Relaxed surfaces of OsMo2Nb3Te8 (P1)

Miller indices refer to the conventional cell with roughly a = 7.1 Å, b = 7.1 Å, c = 7.1 Å, alpha = 92.2°, beta = 92.2°, gamma = 92.2°. A slab's termination, or an adsorbate's site, needn't be the most stable one. Unless it was free, the lattice is the bulk crystal's, which may come from another functional.

A (001) slab (8 Mo, 12 Nb, 4 Os and 32 Te atoms), relaxed in RPBE with the first 20 atoms held:
56
Lattice="7.3372 0 0 -0.6259 14.7951 0 0 0 27.9152" pbc="T T F"
Te 5.89 1.471 11.105
Te 5.577 8.869 11.105
Te 2.276 0.307 11.871
Te 1.963 7.705 11.871
Nb 3.482 2.763 12.192
Nb 3.169 10.161 12.192
Te 4.984 5.202 12.268
Te 4.671 12.599 12.268
Te 1.145 4.03 13.097
Te 0.832 11.428 13.097
Te 4.468 2.172 14.819
Te 4.155 9.57 14.819
Te 0.847 1.033 15.55
Te 0.534 8.431 15.55
Os 2.174 3.363 15.83
Os 1.861 10.76 15.83
Te 3.551 5.778 15.897
Te 3.238 13.176 15.897
Te -0.105 4.629 16.779
Te -0.418 12.027 16.779
Te 4.609 2.567 7.283
Te 4.296 9.964 7.283
Te 1.166 1.458 8.059
Te 0.853 8.855 8.059
Te 3.864 6.095 8.45
Te 3.551 13.492 8.45
Os 2.516 3.72 8.519
Os 2.203 11.118 8.519
Te 0.244 4.976 9.295
Te -0.068 12.374 9.295
Mo 3.431 1.416 9.562
Mo 3.118 8.814 9.562
Nb 4.987 3.742 9.772
Nb 4.674 11.139 9.772
Mo 1.205 2.599 10.571
Mo 0.892 9.996 10.571
Nb 2.557 5.112 10.877
Nb 2.244 12.509 10.877
Mo 3.118 1.075 17.036
Mo 2.805 8.472 17.036
Nb 4.626 3.449 17.252
Nb 4.313 10.847 17.252
Mo 0.906 2.311 17.981
Mo 0.593 9.709 17.981
Nb 2.199 4.829 18.268
Nb 1.886 12.226 18.268
Te 5.565 1.151 18.604
Te 5.252 8.549 18.604
Te 2.054 0.055 19.386
Te 1.741 7.453 19.386
Nb 3.22 2.616 19.59
Nb 2.907 10.013 19.59
Te 4.73 4.916 19.718
Te 4.417 12.313 19.718
Te 0.791 3.622 20.455
Te 0.478 11.019 20.455

A (001) slab (8 Mo, 12 Nb, 4 Os and 32 Te atoms), relaxed in RPBE with the first 28 atoms held:
56
Lattice="7.3372 0 0 -0.6259 14.7951 0 0 0 27.9152" pbc="T T F"
Te 0.791 3.622 6.211
Te 0.478 11.019 6.211
Te 4.73 4.916 6.947
Te 4.417 12.313 6.947
Nb 3.22 2.616 7.076
Nb 2.907 10.013 7.076
Te 2.054 0.055 7.279
Te 1.741 7.453 7.279
Te 5.565 1.151 8.061
Te 5.252 8.549 8.061
Nb 2.199 4.829 8.397
Nb 1.886 12.226 8.397
Mo 0.906 2.311 8.685
Mo 0.593 9.709 8.685
Nb 4.626 3.449 9.413
Nb 4.313 10.847 9.413
Mo 3.118 1.075 9.629
Mo 2.805 8.472 9.629
Te -0.105 4.629 9.886
Te -0.418 12.027 9.886
Os 2.174 3.363 10.835
Te 3.551 5.778 10.768
Os 1.861 10.76 10.835
Te 3.238 13.176 10.768
Te 0.847 1.033 11.115
Te 0.534 8.431 11.115
Te 4.468 2.172 11.847
Te 4.155 9.57 11.847
Te 0.975 4.078 13.528
Te 0.662 11.475 13.528
Nb 3.384 2.896 14.369
Te 4.858 5.322 14.404
Nb 3.071 10.294 14.369
Te 4.545 12.719 14.404
Te 2.156 0.445 14.761
Te 1.844 7.842 14.761
Te 5.754 1.55 15.561
Te 5.441 8.947 15.561
Nb 2.387 5.2 15.723
Nb 2.074 12.598 15.723
Mo 1.06 2.711 16.055
Mo 0.747 10.108 16.055
Nb 4.845 3.841 16.846
Nb 4.532 11.238 16.846
Mo 3.289 1.528 17.069
Mo 2.976 8.926 17.069
Te 0.1 5.089 17.345
Te -0.213 12.486 17.345
Os 2.374 3.837 18.093
Os 2.061 11.235 18.093
Te 3.716 6.204 18.16
Te 3.404 13.602 18.16
Te 1.024 1.578 18.571
Te 0.712 8.975 18.571
Te 4.457 2.687 19.348
Te 4.144 10.085 19.348

A (001) slab with H added as an adsorbate (1 H, 8 Mo, 12 Nb, 4 Os and 32 Te atoms), relaxed in RPBE with the first 28 atoms held:
57
Lattice="7.3372 0 0 -0.6259 14.7951 0 0 0 27.9152" pbc="T T F"
Te 0.791 3.622 6.211
Te 0.478 11.019 6.211
Te 4.73 4.916 6.947
Te 4.417 12.313 6.947
Nb 3.22 2.616 7.076
Nb 2.907 10.013 7.076
Te 2.054 0.055 7.279
Te 1.741 7.453 7.279
Te 5.565 1.151 8.061
Te 5.252 8.549 8.061
Nb 2.199 4.829 8.397
Nb 1.886 12.226 8.397
Mo 0.906 2.311 8.685
Mo 0.593 9.709 8.685
Nb 4.626 3.449 9.413
Nb 4.313 10.847 9.413
Mo 3.118 1.075 9.629
Mo 2.805 8.472 9.629
Te -0.105 4.629 9.886
Te -0.418 12.027 9.886
Os 2.174 3.363 10.835
Te 3.551 5.778 10.768
Os 1.861 10.76 10.835
Te 3.238 13.176 10.768
Te 0.847 1.033 11.115
Te 0.534 8.431 11.115
Te 4.468 2.172 11.847
Te 4.155 9.57 11.847
Te 1.129 4.109 13.547
Te 0.747 11.376 13.578
Nb 3.442 2.804 14.429
Te 4.941 5.197 14.438
Nb 3.223 10.286 14.443
Te 4.67 12.677 14.482
Te 2.251 0.343 14.773
Te 1.935 7.825 14.768
Te 5.874 1.5 15.521
Te 5.544 8.838 15.563
Nb 2.508 5.278 15.84
Nb 2.148 12.496 15.775
Mo 1.205 2.639 16.032
Mo 0.83 10.053 16.122
Nb 4.989 3.741 16.901
Nb 4.659 11.116 16.88
Mo 3.438 1.449 17.062
Mo 3.081 8.829 17.115
Te 0.208 4.968 17.338
Te -0.104 12.401 17.461
Os 2.493 3.742 18.142
Te 3.867 6.139 18.179
Os 2.182 11.142 18.151
Te 3.534 13.5 18.177
Te 1.146 1.451 18.522
Te 0.814 8.89 18.62
Te 4.605 2.559 19.373
Te 4.26 9.979 19.39
H 2.048 4.152 19.676

A (001) slab with H added as an adsorbate (1 H, 8 Mo, 12 Nb, 4 Os and 32 Te atoms), relaxed in RPBE with the first 28 atoms held:
57
Lattice="7.3372 0 0 -0.6259 14.7951 0 0 0 27.9152" pbc="T T F"
Te 4.609 2.567 6.033
Te 4.296 9.964 6.033
Te 1.166 1.458 6.809
Te 0.853 8.855 6.809
Te 3.864 6.095 7.2
Te 3.551 13.492 7.2
Os 2.516 3.72 7.269
Os 2.203 11.118 7.269
Te 0.244 4.976 8.045
Te -0.068 12.374 8.045
Mo 3.431 1.416 8.312
Mo 3.118 8.814 8.312
Nb 4.987 3.742 8.522
Nb 4.674 11.139 8.522
Mo 1.205 2.599 9.321
Mo 0.892 9.996 9.321
Nb 2.557 5.112 9.627
Nb 2.244 12.509 9.627
Te 5.89 1.471 9.855
Te 5.577 8.869 9.855
Te 2.276 0.307 10.621
Te 1.963 7.705 10.621
Nb 3.482 2.763 10.942
Nb 3.169 10.161 10.942
Te 4.984 5.202 11.018
Te 4.671 12.599 11.018
Te 1.145 4.03 11.847
Te 0.832 11.428 11.847
Te 4.379 2.158 13.594
Te 4.069 9.53 13.616
Te 0.763 1.037 14.252
Te 0.44 8.444 14.283
Os 2.091 3.37 14.567
Os 1.772 10.765 14.563
Te 3.146 13.185 14.699
Te 3.457 5.769 14.787
Te 7.128 4.624 15.409
Te 6.823 12.052 15.425
Mo 2.995 1.066 15.783
Mo 2.674 8.499 15.839
Nb 4.539 3.414 16.043
Nb 4.207 10.902 15.995
Mo 0.758 2.298 16.689
Mo 0.453 9.715 16.71
Nb 1.786 12.184 16.994
Nb 2.014 4.746 17.061
Te 5.119 8.546 17.344
Te 5.451 1.106 17.357
Te 1.922 0.054 18.118
Te 1.507 7.417 18.14
Nb 3.147 2.636 18.333
Nb 2.809 9.864 18.366
Te 4.617 4.922 18.504
Te 4.219 12.219 18.596
Te 0.273 11.079 19.109
Te 0.645 3.509 19.204
H 1.747 10.189 19.955

A (001) slab with S added as an adsorbate (8 Mo, 12 Nb, 4 Os, 1 S and 32 Te atoms), relaxed in RPBE with the first 28 atoms held:
57
Lattice="7.3372 0 0 -0.6259 14.7951 0 0 0 27.9152" pbc="T T F"
Te 4.609 2.567 6.033
Te 4.296 9.964 6.033
Te 1.166 1.458 6.809
Te 0.853 8.855 6.809
Te 3.864 6.095 7.2
Te 3.551 13.492 7.2
Os 2.516 3.72 7.269
Os 2.203 11.118 7.269
Te 0.244 4.976 8.045
Te -0.068 12.374 8.045
Mo 3.431 1.416 8.312
Mo 3.118 8.814 8.312
Nb 4.987 3.742 8.522
Nb 4.674 11.139 8.522
Mo 1.205 2.599 9.321
Mo 0.892 9.996 9.321
Nb 2.557 5.112 9.627
Nb 2.244 12.509 9.627
Te 5.89 1.471 9.855
Te 5.577 8.869 9.855
Te 2.276 0.307 10.621
Te 1.963 7.705 10.621
Nb 3.482 2.763 10.942
Nb 3.169 10.161 10.942
Te 4.984 5.202 11.018
Te 4.671 12.599 11.018
Te 1.145 4.03 11.847
Te 0.832 11.428 11.847
Te 4.455 2.168 13.572
Te 4.152 9.529 13.57
Te 0.848 1.01 14.298
Te 0.531 8.408 14.261
Os 2.151 3.357 14.542
Te 3.543 5.753 14.646
Os 1.863 10.738 14.554
Te 3.234 13.147 14.679
Te -0.131 4.59 15.46
Te -0.417 12.015 15.482
Mo 3.117 1.116 15.813
Mo 2.782 8.443 15.767
Nb 4.546 3.475 16.01
Nb 4.315 10.828 15.989
Mo 0.931 2.29 16.728
Mo 0.559 9.673 16.7
Nb 2.192 4.725 16.975
Nb 1.897 12.161 17.014
Te 5.501 1.114 17.326
Te 5.215 8.518 17.339
Te 1.944 0.052 18.113
Te 1.644 7.367 18.058
Nb 2.8 9.907 18.335
Te 4.622 4.804 18.504
Te 4.369 12.21 18.49
Nb 3.47 2.313 19.005
Te 0.94 3.496 19.226
Te 0.427 11.022 19.179
S 4.103 1.871 21.032

A (001) slab (8 Mo, 12 Nb, 4 Os and 32 Te atoms), relaxed in RPBE with the first 28 atoms held:
56
Lattice="7.3372 0 0 -0.6259 14.7951 0 0 0 27.9152" pbc="T T F"
Te 4.609 2.567 6.033
Te 4.296 9.964 6.033
Te 1.166 1.458 6.809
Te 0.853 8.855 6.809
Te 3.864 6.095 7.2
Te 3.551 13.492 7.2
Os 2.516 3.72 7.269
Os 2.203 11.118 7.269
Te 0.244 4.976 8.045
Te -0.068 12.374 8.045
Mo 3.431 1.416 8.312
Mo 3.118 8.814 8.312
Nb 4.987 3.742 8.522
Nb 4.674 11.139 8.522
Mo 1.205 2.599 9.321
Mo 0.892 9.996 9.321
Nb 2.557 5.112 9.627
Nb 2.244 12.509 9.627
Te 5.89 1.471 9.855
Te 5.577 8.869 9.855
Te 2.276 0.307 10.621
Te 1.963 7.705 10.621
Nb 3.482 2.763 10.942
Nb 3.169 10.161 10.942
Te 4.984 5.202 11.018
Te 4.671 12.599 11.018
Te 1.145 4.03 11.847
Te 0.832 11.428 11.847
Te 4.387 2.112 13.587
Te 4.08 9.515 13.585
Te 0.773 1.003 14.26
Te 0.463 8.402 14.256
Os 2.102 3.337 14.549
Os 1.792 10.735 14.544
Te 3.479 5.738 14.735
Te 3.163 13.138 14.737
Te 7.14 4.603 15.397
Te 6.828 12.004 15.396
Mo 3.005 1.034 15.785
Mo 2.698 8.433 15.777
Nb 4.545 3.393 16.025
Nb 4.234 10.791 16.026
Mo 0.775 2.296 16.688
Mo 0.468 9.697 16.684
Nb 2.05 4.765 17.02
Nb 1.739 12.172 17.017
Te 5.458 1.099 17.37
Te 5.151 8.499 17.364
Te 1.916 0.045 18.13
Te 1.607 7.441 18.119
Nb 3.135 2.62 18.326
Nb 2.819 10.013 18.32
Te 4.638 4.89 18.486
Te 4.323 12.286 18.484
Te 0.651 3.56 19.172
Te 0.338 10.964 19.167
